Relaxed structures: F-43m CdS(110) on I-43d Bi4Ge3O12(110)

6 cells of CdS(110) on 2 of Bi4Ge3O12(110), with [1-1-1] along [001]; the film is strained by +3.1% and +3.1% in the plane and −3.1% along its normal. The learned potential PET-MAD placed the film on the substrate, for up to three pairs of terminations. DFT then relaxed up to 6 Å on each side of the interface, with the rest of the substrate held and the rest of the film rigid, and the same atoms of each slab alone.

The interface (40 Bi, 66 Cd, 30 Ge, 120 O and 66 S atoms), relaxed in r2SCAN+rVV10:
322
Lattice="6.0437 8.5471 0 -12.0874 8.5471 0 0 0 53.76" pbc="T T F"
Bi -3.993 5.189 7.216
O -10.353 8.081 7.19
O -1.287 8.081 7.19
Bi -7.015 13.736 7.216
O -0.347 1.881 7.435
O -3.369 10.428 7.435
O -8.319 12.121 7.414
O 0.747 12.121 7.414
O -5.094 7.096 7.701
O 3.972 7.096 7.701
Bi -8.458 7.351 7.822
Bi 0.608 7.351 7.822
Ge -0.754 3.341 8.146
O -7.598 9.264 8.089
O 1.467 9.264 8.089
Ge -3.775 11.889 8.146
O -2.403 3.804 8.173
O -5.425 12.351 8.173
O 0.282 4.64 8.538
O -2.74 13.187 8.538
Ge -8.303 10.783 8.556
Ge 0.762 10.783 8.556
Bi -11.369 8.974 8.745
Bi -2.303 8.974 8.745
O -9.983 10.585 9.053
O -0.918 10.585 9.053
O -4.206 5.429 9.329
O -7.228 13.976 9.329
Ge -5.346 6.842 9.42
Ge 3.72 6.842 9.42
O -7.016 6.434 9.692
O 2.05 6.434 9.692
O -9.562 7.616 9.674
O -0.497 7.616 9.674
O -7.473 11.208 10.071
O 1.593 11.208 10.071
Bi 1.54 4.257 10.333
Bi -1.481 12.804 10.333
O -0.164 2.74 10.584
Bi -2.911 4.168 10.588
O -3.186 11.287 10.584
Bi -5.933 12.715 10.588
O -4.9 7.857 10.767
O 4.165 7.857 10.767
Ge -0.712 6.901 11.256
Ge -3.733 15.449 11.256
O -2.402 6.498 11.441
O -5.423 15.045 11.441
O 0.082 5.369 11.533
Bi -7.067 9.255 11.524
Bi 1.999 9.255 11.524
O -2.94 13.916 11.533
O -2.504 2.21 11.925
O -5.525 10.757 11.925
O -4.464 4.797 11.956
O -7.486 13.344 11.956
Ge -0.755 2.137 12.141
Ge -3.777 10.684 12.141
O -9.16 8.079 12.381
O -0.094 8.079 12.381
O -0.094 0.56 12.541
O -3.116 9.107 12.541
O 2.07 4.037 12.782
Bi -4.026 7.127 12.751
Bi 5.039 7.127 12.751
O -0.952 12.584 12.782
O -8.114 10.545 12.951
O 0.952 10.545 12.951
Ge -5.288 3.739 13.066
Ge -8.31 12.286 13.066
O -6.138 8.455 13.351
O 2.927 8.455 13.351
O -0.559 3.107 13.591
O -3.581 11.654 13.591
Bi 0.507 4.978 13.992
Bi -10.07 9.251 13.992
Bi -1.005 9.251 13.992
Bi -2.515 13.525 13.992
O -2.07 7.381 14.392
O -5.092 15.928 14.392
O -4.627 4.181 14.632
O -7.649 12.728 14.632
Ge -6.799 8.013 14.917
Ge 2.266 8.013 14.917
O -6.603 6.272 15.032
O 2.463 6.272 15.032
Bi -2.515 2.853 15.232
O -8.506 8.31 15.201
O 0.559 8.31 15.201
Bi -5.537 11.4 15.232
O -1.605 4.834 15.442
O -4.627 13.381 15.442
O 1.417 3.806 15.602
O -1.605 12.353 15.602
Ge -2.266 6.41 15.842
Ge -5.288 14.957 15.842
O -5.95 9.014 16.082
O 3.116 9.014 16.082
O -3.973 6.508 16.242
O -6.995 15.055 16.242
Bi -5.537 4.99 16.452
Bi 3.528 4.99 16.452
O -10.482 9.708 16.483
O -1.417 9.708 16.483
O -0.951 2.276 16.652
O -3.973 10.823 16.652
Ge 0.756 2.671 16.767
Ge -2.266 11.218 16.767
O -3.581 3.442 17.052
O -6.603 11.989 17.052
O -1.417 6.919 17.292
O -4.439 15.466 17.292
Bi -9.074 8.547 17.693
Bi -4.541 8.547 17.693
Bi -0.008 8.547 17.693
Bi 4.524 8.547 17.693
O -5.95 6.919 18.093
O 3.116 6.919 18.093
O 0.952 3.442 18.333
O -2.07 11.989 18.333
Ge -3.777 2.671 18.618
Ge -6.799 11.218 18.618
O -8.506 10.823 18.733
O 0.559 10.823 18.733
Bi -1.005 4.99 18.933
O -5.95 9.708 18.902
O 3.116 9.708 18.902
Bi -4.026 13.537 18.933
O -8.506 6.508 19.143
O 0.559 6.508 19.143
O -10.482 9.014 19.303
O -1.417 9.014 19.303
Ge -6.811 6.436 19.557
Ge 2.26 6.458 19.564
O -3.148 3.93 19.659
O -6.169 12.37 19.779
O -6.118 4.833 19.856
O 2.897 4.859 19.968
Bi -10.083 11.362 20.133
Bi -1.01 11.37 20.137
O -3.969 8.206 20.236
O -2.068 6.23 20.348
O 5.151 8.323 20.35
O -5.061 14.841 20.378
Ge -11.266 8.025 20.519
Ge -2.263 7.976 20.456
O -0.074 4.139 20.691
O -3.089 12.754 20.798
O 2.55 7.421 21.011
O -6.6 7.269 21.065
Bi -4.154 4.989 21.171
Bi -7.169 13.556 21.273
O 1.024 11.55 21.422
Bi 3.521 9.282 21.497
Bi -5.609 9.093 21.577
O -8.149 11.673 21.89
O -1.575 8.343 22.034
O -10.546 8.695 21.998
Ge -0.77 3.936 22.271
O -2.558 3.914 22.38
Ge -3.705 12.305 22.364
O -0.422 2.253 22.646
O -3.673 10.595 22.626
O -5.446 12.743 22.587
Bi 0.47 7.206 22.867
Ge 0.771 10.904 23.046
O -4.627 7.896 23.146
O -7.362 9.139 23.091
O 1.657 9.416 23.08
O -0.949 10.845 23.265
O -0.36 5.179 23.398
O 4.402 8.326 23.354
Ge -8.035 10.732 23.376
Bi -8.769 6.887 23.644
O -3.03 13.265 23.701
O -7.542 14.088 23.692
Bi -11.458 9.309 23.773
Bi -2.241 9.284 23.874
O -4.887 15.413 24.042
O -4.828 3.754 24.07
O -9.585 10.405 24.201
Ge 3.802 6.999 24.328
O 2.083 6.842 24.434
Bi -2.849 4.399 24.632
O -0.502 7.977 24.554
Bi -5.722 13.46 24.587
O -6.613 6.296 24.747
Ge -5.162 7.277 24.671
O -7.141 11.486 24.716
O -3.743 6.338 25.234
Cd -0.266 12.9 25.801
Cd 0.765 7.277 26.2
S -5.557 8.978 26.243
Cd -8.176 10.231 26.206
S -9.201 7.877 26.414
S -1.668 10.871 26.424
S 4.474 6.982 26.511
S -0.281 5.022 26.569
Cd -4.079 10.96 26.78
Cd -11.575 8.345 26.873
S -3.964 3.761 27.004
Cd -2.521 5.844 27.319
S -6.652 5.639 28.322
S 1.3 8.585 28.328
S -8.797 11.551 28.306
S -4.781 12.879 28.296
Cd -7.292 13.587 28.331
S -0.524 1.494 28.432
Cd 0.794 3.727 28.375
Cd 3 10.506 28.435
Cd -3.004 14.842 28.447
Cd -5.36 7.775 28.512
Cd -1.049 9.556 28.482
S -2.803 7.645 28.899
S -3.612 3.617 30.444
Cd -6.085 4.334 30.408
S 4.353 6.504 30.382
Cd 1.844 7.182 30.396
S -9.74 7.89 30.366
S -5.81 9.418 30.425
Cd -8.298 10.049 30.367
Cd -4.218 11.448 30.424
S 0.35 5.114 30.48
Cd -2.13 5.703 30.522
Cd 5.907 8.554 30.485
S -1.702 10.911 30.529
S -0.68 1.539 32.438
Cd 0.856 3.606 32.439
S -6.723 5.813 32.438
S -2.694 7.237 32.438
Cd -5.188 7.88 32.439
S 1.335 8.662 32.438
Cd -1.158 9.304 32.439
Cd 2.871 10.729 32.439
S -8.738 11.511 32.438
S -4.709 12.935 32.438
Cd -7.202 13.578 32.439
Cd -3.173 15.002 32.439
S -3.701 3.676 34.445
S 0.328 5.1 34.445
Cd -2.166 5.743 34.446
S 4.357 6.525 34.445
Cd 1.863 7.167 34.446
S -9.745 7.949 34.445
Cd 5.893 8.592 34.446
S -5.716 9.374 34.445
Cd -8.209 10.016 34.446
S -1.687 10.798 34.445
Cd -4.18 11.441 34.446
Cd -0.151 12.865 34.446
S -0.68 1.539 36.452
Cd 0.856 3.606 36.453
S -6.723 5.813 36.452
S -2.694 7.237 36.452
Cd -5.188 7.88 36.453
S 1.335 8.662 36.452
Cd -1.158 9.304 36.453
Cd 2.871 10.729 36.453
S -8.738 11.511 36.452
S -4.709 12.935 36.452
Cd -7.202 13.578 36.453
Cd -3.173 15.002 36.453
S -3.701 3.676 38.459
S 0.328 5.1 38.459
Cd -2.166 5.743 38.46
S 4.357 6.525 38.459
Cd 1.863 7.167 38.46
S -9.745 7.949 38.459
Cd 5.893 8.592 38.46
S -5.716 9.374 38.459
Cd -8.209 10.016 38.46
S -1.687 10.798 38.459
Cd -4.18 11.441 38.46
Cd -0.151 12.865 38.46
S -0.68 1.539 40.466
Cd 0.856 3.606 40.467
S -6.723 5.813 40.466
S -2.694 7.237 40.466
Cd -5.188 7.88 40.467
S 1.335 8.662 40.466
Cd -1.158 9.304 40.467
Cd 2.871 10.729 40.467
S -8.738 11.511 40.466
S -4.709 12.935 40.466
Cd -7.202 13.578 40.467
Cd -3.173 15.002 40.467
Cd -2.166 5.702 42.414
Cd 1.863 7.126 42.414
Cd 5.893 8.551 42.414
Cd -8.209 9.975 42.414
Cd -4.18 11.4 42.414
Cd -0.151 12.824 42.414
S -3.703 3.638 42.495
S 0.326 5.063 42.495
S 4.355 6.487 42.495
S -9.746 7.912 42.495
S -5.717 9.336 42.495
S -1.688 10.761 42.495
S -0.694 1.5 44.443
S -6.737 5.773 44.443
S -2.708 7.198 44.443
S 1.321 8.622 44.443
S -8.752 11.471 44.443
S -4.723 12.896 44.443
Cd 0.846 3.554 44.572
Cd -5.197 7.828 44.572
Cd -1.168 9.252 44.572
Cd 2.861 10.677 44.572
Cd -7.212 13.526 44.572
Cd -3.183 14.95 44.572
Cd -2.047 5.311 45.963
Cd 1.982 6.735 45.963
Cd -8.09 9.584 45.963
Cd -4.061 11.009 45.963
Cd -0.032 12.433 45.963
Cd -6.076 16.707 45.963
S -3.695 3.565 46.57
S 0.335 4.99 46.57
S 4.364 6.414 46.57
S -9.738 7.839 46.57
S -5.709 9.263 46.57
S -1.68 10.688 46.57

The strained slab of F-43m CdS(110) alone (66 Cd and 66 S atoms), relaxed in r2SCAN+rVV10:
132
Lattice="6.0437 8.5471 0 -12.0874 8.5471 0 0 0 33.6" pbc="T T F"
S -3.683 3.592 6.686
S 0.346 5.015 6.685
S 4.376 6.441 6.687
S -9.725 7.864 6.687
S -5.697 9.29 6.685
S -1.668 10.714 6.685
Cd -2.032 5.335 7.289
Cd 1.996 6.758 7.289
Cd -8.077 9.607 7.289
Cd -4.047 11.035 7.288
Cd -0.019 12.459 7.289
Cd -6.06 16.73 7.289
Cd 0.856 3.576 8.684
Cd -5.188 7.849 8.684
Cd -1.159 9.273 8.684
Cd 2.871 10.698 8.685
Cd -7.202 13.547 8.685
Cd -3.173 14.971 8.685
S -0.685 1.521 8.81
S -6.729 5.796 8.811
S -2.701 7.22 8.81
S 1.329 8.645 8.81
S -8.744 11.493 8.81
S -4.715 12.918 8.81
S -3.704 3.656 10.757
S 0.325 5.08 10.758
Cd -2.168 5.718 10.836
S 4.353 6.504 10.757
Cd 1.861 7.143 10.836
S -9.748 7.928 10.757
Cd 5.891 8.567 10.836
S -5.719 9.354 10.757
Cd -8.212 9.991 10.836
S -1.689 10.777 10.757
Cd -4.182 11.416 10.836
Cd -0.153 12.841 10.836
S -0.694 1.553 12.783
Cd 0.842 3.62 12.784
S -6.737 5.826 12.783
S -2.708 7.251 12.783
Cd -5.202 7.893 12.784
S 1.321 8.675 12.783
Cd -1.172 9.318 12.784
Cd 2.857 10.742 12.784
S -8.752 11.524 12.783
S -4.723 12.949 12.783
Cd -7.216 13.591 12.784
Cd -3.187 15.016 12.784
S -3.716 3.69 14.79
S 0.313 5.114 14.79
Cd -2.18 5.757 14.791
S 4.343 6.539 14.79
Cd 1.849 7.181 14.791
S -9.759 7.963 14.79
Cd 5.878 8.606 14.791
S -5.73 9.388 14.79
Cd -8.223 10.03 14.791
S -1.701 10.812 14.79
Cd -4.194 11.455 14.791
Cd -0.165 12.879 14.791
S -0.694 1.553 16.797
Cd 0.842 3.62 16.799
S -6.737 5.826 16.797
S -2.708 7.251 16.797
Cd -5.202 7.893 16.799
S 1.321 8.675 16.797
Cd -1.172 9.318 16.799
Cd 2.857 10.742 16.799
S -8.752 11.524 16.797
S -4.723 12.949 16.797
Cd -7.216 13.591 16.799
Cd -3.187 15.016 16.799
S -3.716 3.69 18.805
S 0.313 5.114 18.805
Cd -2.18 5.757 18.806
S 4.343 6.539 18.805
Cd 1.849 7.181 18.806
S -9.759 7.963 18.805
Cd 5.878 8.606 18.806
S -5.73 9.388 18.805
Cd -8.223 10.03 18.806
S -1.701 10.812 18.805
Cd -4.194 11.455 18.806
Cd -0.165 12.879 18.806
S -0.694 1.553 20.812
Cd 0.842 3.62 20.813
S -6.737 5.826 20.812
S -2.708 7.251 20.812
Cd -5.202 7.893 20.813
S 1.321 8.675 20.812
Cd -1.172 9.318 20.813
Cd 2.857 10.742 20.813
S -8.752 11.524 20.812
S -4.723 12.949 20.812
Cd -7.216 13.591 20.813
Cd -3.187 15.016 20.813
S -3.717 3.652 22.841
S 0.312 5.076 22.841
Cd -2.18 5.716 22.76
S 4.341 6.501 22.841
Cd 1.849 7.14 22.76
S -9.761 7.925 22.841
Cd 5.878 8.565 22.76
S -5.731 9.35 22.841
Cd -8.223 9.989 22.76
S -1.702 10.774 22.841
Cd -4.194 11.414 22.76
Cd -0.165 12.838 22.76
S -0.708 1.513 24.789
S -6.752 5.787 24.789
S -2.723 7.211 24.789
S 1.307 8.636 24.789
S -8.766 11.485 24.789
S -4.737 12.909 24.789
Cd 0.832 3.568 24.917
Cd -5.212 7.841 24.917
Cd -1.182 9.266 24.917
Cd 2.847 10.69 24.917
Cd -7.226 13.539 24.917
Cd -3.197 14.964 24.917
Cd -2.061 5.325 26.309
Cd 1.968 6.749 26.309
Cd -8.104 9.598 26.309
Cd -4.075 11.023 26.309
Cd -0.046 12.447 26.309
Cd -6.09 16.721 26.309
S -3.709 3.579 26.915
S 0.32 5.003 26.915
S 4.35 6.428 26.915
S -9.752 7.852 26.915
S -5.723 9.277 26.915
S -1.694 10.701 26.915

The interface (40 Bi, 66 Cd, 30 Ge, 120 O and 66 S atoms), relaxed in r2SCAN+rVV10:
322
Lattice="6.0437 8.5471 0 -12.0874 8.5471 0 0 0 53.76" pbc="T T F"
O -0.522 5.05 6.671
O -3.544 13.597 6.671
Bi -5.965 10.023 7.211
Bi 3.101 10.023 7.211
O -7.763 11.281 7.184
O 1.303 11.281 7.184
O -0.042 2.118 7.556
O -3.064 10.665 7.556
Ge -0.662 3.753 7.779
Ge -3.684 12.3 7.779
Bi -8.584 6.662 8.101
Bi 0.481 6.662 8.101
O -2.263 3.193 8.35
O -5.285 11.74 8.35
O -4.733 8.471 8.487
O 4.332 8.471 8.487
O -7.407 9.155 8.605
O 1.658 9.155 8.605
Ge -8.295 10.718 8.732
Ge 0.77 10.718 8.732
O 0.114 4.722 9.106
O -2.908 13.269 9.106
O -4.045 5.794 9.212
O -9.969 10.768 9.152
O -0.903 10.768 9.152
O -7.066 14.341 9.212
Bi 0.384 0.941 9.267
O -6.779 6.306 9.273
O 2.286 6.306 9.273
Bi -2.638 9.488 9.267
Ge -5.174 7.072 9.476
Ge 3.891 7.072 9.476
O -9.667 7.506 9.765
O -0.602 7.506 9.765
O -7.663 11.444 10.207
O 1.403 11.444 10.207
Bi -3.069 4.375 10.437
Bi -6.091 12.922 10.437
Bi 1.683 4.273 10.592
Bi -1.339 12.82 10.592
O 0.12 2.567 10.848
O -2.902 11.114 10.848
O -5.152 7.711 11.129
O 3.914 7.711 11.129
Ge -0.724 6.911 11.427
Ge -3.746 15.458 11.427
O 0.231 5.469 11.749
O -2.399 6.494 11.662
Bi -7.014 9.281 11.721
Bi 2.051 9.281 11.721
O -2.791 14.016 11.749
O -5.42 15.042 11.662
O -2.442 2.236 11.917
O -5.464 10.783 11.917
O -4.487 4.805 12.118
O -7.509 13.352 12.118
Ge -0.755 2.137 12.334
Ge -3.777 10.684 12.334
O -9.16 8.079 12.575
O -0.094 8.079 12.575
O -0.094 0.56 12.734
O -3.116 9.107 12.734
Bi -4.026 7.127 12.944
Bi 5.039 7.127 12.944
O 2.07 4.037 12.975
O -0.952 12.584 12.975
O -8.114 10.545 13.144
O 0.952 10.545 13.144
Ge -5.288 3.739 13.26
Ge -8.31 12.286 13.26
O -6.138 8.455 13.545
O 2.927 8.455 13.545
O -0.559 3.107 13.784
O -3.581 11.654 13.784
Bi 0.507 4.978 14.185
Bi -10.07 9.251 14.185
Bi -1.005 9.251 14.185
Bi -2.515 13.525 14.185
O -2.07 7.381 14.585
O -5.092 15.928 14.585
O -4.627 4.181 14.825
O -7.649 12.728 14.825
Ge -6.799 8.013 15.11
Ge 2.266 8.013 15.11
O -6.603 6.272 15.226
O 2.463 6.272 15.226
Bi -2.515 2.853 15.425
O -8.506 8.31 15.395
O 0.559 8.31 15.395
Bi -5.537 11.4 15.425
O -1.605 4.834 15.635
O -4.627 13.381 15.635
O 1.417 3.806 15.795
O -1.605 12.353 15.795
Ge -2.266 6.41 16.035
Ge -5.288 14.957 16.035
O -5.95 9.014 16.276
O 3.116 9.014 16.276
O -3.973 6.508 16.435
O -6.995 15.055 16.435
Bi -5.537 4.99 16.645
Bi 3.528 4.99 16.645
O -10.482 9.708 16.676
O -1.417 9.708 16.676
O -0.951 2.276 16.845
O -3.973 10.823 16.845
Ge 0.756 2.671 16.961
Ge -2.266 11.218 16.961
O -3.581 3.442 17.246
O -6.603 11.989 17.246
O -1.417 6.919 17.485
O -4.439 15.466 17.485
Bi -9.074 8.547 17.886
Bi -4.541 8.547 17.886
Bi -0.008 8.547 17.886
Bi 4.524 8.547 17.886
O -5.95 6.919 18.286
O 3.116 6.919 18.286
O 0.952 3.442 18.526
O -2.07 11.989 18.526
Ge -3.777 2.671 18.811
Ge -6.799 11.218 18.811
O -8.506 10.823 18.927
O 0.559 10.823 18.927
Bi -1.005 4.99 19.126
O -5.95 9.708 19.096
O 3.116 9.708 19.096
Bi -4.026 13.537 19.126
O -8.506 6.508 19.336
O 0.559 6.508 19.336
O -10.482 9.014 19.496
O -1.417 9.014 19.496
Ge -6.801 6.386 19.713
Ge 2.252 6.409 19.737
O -6.082 12.335 19.942
O -3.075 3.71 20.035
O 2.919 4.846 20.128
O -6.167 4.844 20.2
Bi 2.02 2.879 20.346
O -3.942 8.468 20.341
Bi -0.999 11.412 20.345
O -2.192 6.281 20.362
O 5.077 8.412 20.373
O -5.069 14.857 20.523
Ge -2.268 7.99 20.636
Ge -5.321 16.576 20.65
O -0.039 4.248 20.934
O -3.149 12.659 20.896
O -6.679 7.421 21.159
O 2.398 7.394 21.235
Bi -5.493 9.403 21.516
Bi 3.515 9.466 21.526
Bi -7.027 13.469 21.58
Bi -3.916 4.963 21.764
O -7.997 11.513 21.82
O 1.115 11.625 22.125
O -1.642 8.234 22.262
O -10.78 8.429 22.282
Ge -3.827 12.416 22.509
Ge -0.612 3.954 22.578
Bi -8.4 7.18 22.582
O -0.689 2.162 22.661
O -3.706 10.642 22.699
O -5.506 12.67 22.793
O -2.228 4.459 22.91
Bi 0.958 7.098 22.959
O -4.563 8.077 22.968
O 4.427 8.24 23.081
O -7.588 9.118 23.065
O 1.548 9.175 23.148
Ge -8.273 10.683 23.358
O 3.7 5.343 23.512
O -1.048 10.673 23.466
O -2.84 13.456 23.5
O 0.574 4.779 23.581
Ge 0.734 10.659 23.554
O -10.01 10.832 23.685
Bi 0.272 0.721 23.941
O -4.908 5.449 23.944
Bi -2.616 9.23 23.886
O -7.08 6.795 24.21
Ge 3.992 6.957 24.245
Ge -5.291 7.138 24.267
Bi -0.832 13.035 24.597
O 2.267 7.033 24.711
O -7.726 11.556 24.769
Bi 2.498 4.247 24.971
O -6.566 15.608 25.044
O 0.986 11.385 25.108
O -4.814 7.857 25.731
S -1.737 5.021 26.76
S -8.071 9.037 26.827
S -1.494 9.222 26.864
S 4.279 9.352 26.876
Cd -6.856 11.203 26.932
Cd 0.2 11.044 27.134
S -7.89 13.526 27.132
S -1.168 13.415 27.215
Cd -6.537 15.714 27.238
Cd -6.29 7.363 27.28
Cd -0.489 7.02 27.427
Cd -0.701 2.928 27.516
S -4.802 11.32 28.632
Cd -3.216 5.051 28.836
Cd -3.213 9.295 28.765
Cd -3.252 13.376 28.768
S -4.697 15.515 28.914
S 1.316 2.767 28.99
Cd -9.337 9.132 28.958
Cd 2.888 9.182 28.971
Cd 2.704 4.906 29.138
S 1.386 7.099 29.056
S -4.584 7.165 29.124
S 1.576 11.369 29.148
S -1.651 4.958 30.932
S -7.704 9.207 30.938
S -1.693 9.269 30.896
Cd -6.162 11.288 30.851
S -1.726 13.471 30.886
Cd -0.264 2.799 31.029
Cd -6.31 7.045 30.998
Cd -0.282 7.133 31.031
S 4.447 9.149 30.993
Cd -0.238 11.381 30.968
S -7.654 13.407 31.003
Cd -6.241 15.538 30.963
S 1.377 2.787 32.955
Cd -3.23 4.924 32.956
Cd 2.813 4.924 32.956
S -4.667 7.06 32.955
S 1.377 7.06 32.955
Cd -9.274 9.197 32.956
Cd -3.23 9.197 32.956
Cd 2.813 9.197 32.956
S -4.667 11.334 32.955
S 1.376 11.334 32.955
Cd -3.23 13.471 32.956
S -4.667 15.607 32.955
Cd -0.208 2.787 34.963
S -1.645 4.924 34.962
Cd -6.252 7.061 34.963
Cd -0.208 7.061 34.963
S -7.689 9.197 34.962
S -1.645 9.197 34.962
S 4.398 9.197 34.962
Cd -6.252 11.334 34.963
Cd -0.209 11.334 34.963
S -7.689 13.471 34.962
S -1.645 13.471 34.962
Cd -6.252 15.608 34.963
S 1.377 2.787 36.969
Cd -3.23 4.924 36.97
Cd 2.813 4.924 36.97
S -4.667 7.06 36.969
S 1.377 7.06 36.969
Cd -9.274 9.197 36.97
Cd -3.23 9.197 36.97
Cd 2.813 9.197 36.97
S -4.667 11.334 36.969
S 1.376 11.334 36.969
Cd -3.23 13.471 36.97
S -4.667 15.607 36.969
Cd -0.208 2.787 38.978
S -1.645 4.924 38.976
Cd -6.252 7.061 38.978
Cd -0.208 7.061 38.978
S -7.689 9.197 38.976
S -1.645 9.197 38.976
S 4.398 9.197 38.976
Cd -6.252 11.334 38.978
Cd -0.209 11.334 38.978
S -7.689 13.471 38.976
S -1.645 13.471 38.976
Cd -6.252 15.608 38.978
S 1.377 2.787 40.984
Cd -3.23 4.924 40.985
Cd 2.813 4.924 40.985
S -4.667 7.06 40.984
S 1.377 7.06 40.984
Cd -9.274 9.197 40.985
Cd -3.23 9.197 40.985
Cd 2.813 9.197 40.985
S -4.667 11.334 40.984
S 1.376 11.334 40.984
Cd -3.23 13.471 40.985
S -4.667 15.607 40.984
Cd -0.247 2.773 42.932
Cd -6.291 7.047 42.932
Cd -0.247 7.047 42.932
Cd -6.291 11.321 42.932
Cd -0.247 11.321 42.932
Cd -6.291 15.594 42.932
S -1.68 4.91 43.013
S -7.724 9.183 43.013
S -1.68 9.183 43.013
S 4.363 9.183 43.013
S -7.724 13.457 43.013
S -1.68 13.457 43.013
S 1.344 2.76 44.96
S -4.7 7.034 44.96
S 1.344 7.034 44.96
S -4.7 11.307 44.96
S 1.344 11.307 44.96
S -4.7 15.581 44.96
Cd -3.276 4.897 45.089
Cd 2.768 4.897 45.089
Cd -9.32 9.171 45.089
Cd -3.276 9.171 45.089
Cd 2.768 9.171 45.089
Cd -3.276 13.444 45.089
Cd -0.656 2.755 46.481
Cd -6.699 7.029 46.481
Cd -0.656 7.029 46.481
Cd -6.699 11.302 46.481
Cd -0.656 11.302 46.481
Cd -6.699 15.576 46.481
S -1.752 4.893 47.087
S -7.796 9.167 47.087
S -1.752 9.167 47.087
S 4.292 9.167 47.087
S -7.796 13.44 47.087
S -1.752 13.44 47.087
